Computed properties of PdPtCoTe6 (P312)

PdPtCoTe6 was modelled from Pd2NiTe6 (P-31m; itself a constructed crystal) by replacing 50% of the Pd by Pt in an ordered pattern, then replacing Ni by Co.

Method
Structure relaxed by PBEsol in the program VASP. Also run on that structure: the hybrid HSE06 (VASP) and r2SCAN (GPAW). Relaxed separately: the machine-learned potential MACE-MPA-0.

Computing times, on virtual CPUs of a shared Intel Xeon server
Method | k-points | One run
PBEsol (VASP) | 6×6×7 | not given
r2SCAN (GPAW) | 6×6×7 | 4 min on 8 CPUs
MS-B86bl (VASP) | 6×6×7 | not given
HSE06 (VASP) | 6×6×6 | not given
RPA@r2SCAN (VASP) | n/a | not given
MACE-MPA-0 | n/a | under 1 s on 1 CPU
PBEsol+DMFT (w2dynamics) | 6×6×6 | not given
One run is the wall time to compute the 9-atom cell from scratch, at fixed geometry with those k-points, plus any analysis of its bands, orbitals and charges, which differs between methods. HSE06 (VASP) takes its exact exchange from every second k-point along each axis. The RPA's time for a cell covers about twenty starts of its program, on the primitive cell and several k-meshes, which count as one run. DMFT's k-points and times are for primitive cells, which can have fewer atoms, and one run covers its bands and all the iterations of its loop.

The properties listed below are for a state with no moment on Co. HSE06 tends to make a metal's bands too wide and its moments too large, so a GGA is often nearer to measurement. The density of states is a broadened average over interpolated bands, and can be 20% or more from the value at the Fermi level itself.

Properties
Property | Method and value
Formation energy (eV/atom) | PBEsol gives −0.349, MACE-MPA-0 gives −0.351
Volume per atom (Å³) | PBEsol gives 23.30, MACE-MPA-0 gives 25.11
Bulk modulus (GPa) | MACE-MPA-0 gives 49
Density of states at E_F (states/eV per atom) | PBEsol gives 0.37, HSE06 gives 0.21, r2SCAN gives 0.29

It has no band gap in PBEsol, and the states at the Fermi level are mainly Te p and Co d. It has none in HSE06 either. Dynamical mean-field theory (PBEsol+DMFT in w2dynamics; U = 7.3 eV and J = 0.88 eV on Co d; U = 5.1 eV and J = 0.7 eV on Pd d; a static U of 2 eV on Te p) describes the paramagnet at 600 K. Such results depend on U and J, and some true Mott insulators stay metals. The paramagnet is a Fermi liquid. It has a mass enhancement of 1.1 and no large unscreened d moment.

Stability
At 0 K, MACE-MPA-0 finds no imaginary vibration in a supercell of 72 atoms. The RPA's numerical error is about 5 meV per atom in a crystal with a clear gap and 15 in one without, or at times three times that, so it doesn't resolve smaller differences. Its formation energies count from magnetic elements whose own energies can be 0.1 to 0.2 eV per atom off. In RPA@r2SCAN (VASP), at the PBEsol geometry and so with some strain energy, this crystal's formation energy from the elements is −0.308 eV/atom.

Structure
data_PdPtCoTe6
_symmetry_space_group_name_H-M 'P312'
_symmetry_Int_Tables_number 149
_cell_length_a 6.857
_cell_length_b 6.857
_cell_length_c 5.15
_cell_angle_alpha 90
_cell_angle_beta 90
_cell_angle_gamma 120
loop_
_atom_site_label
_atom_site_fract_x
_atom_site_fract_y
_atom_site_fract_z
Co1 0 0 0
Pt1 0.3333 0.6667 0
Pd1 0.6667 0.3333 0
Te1 0.001 0.3176 0.2551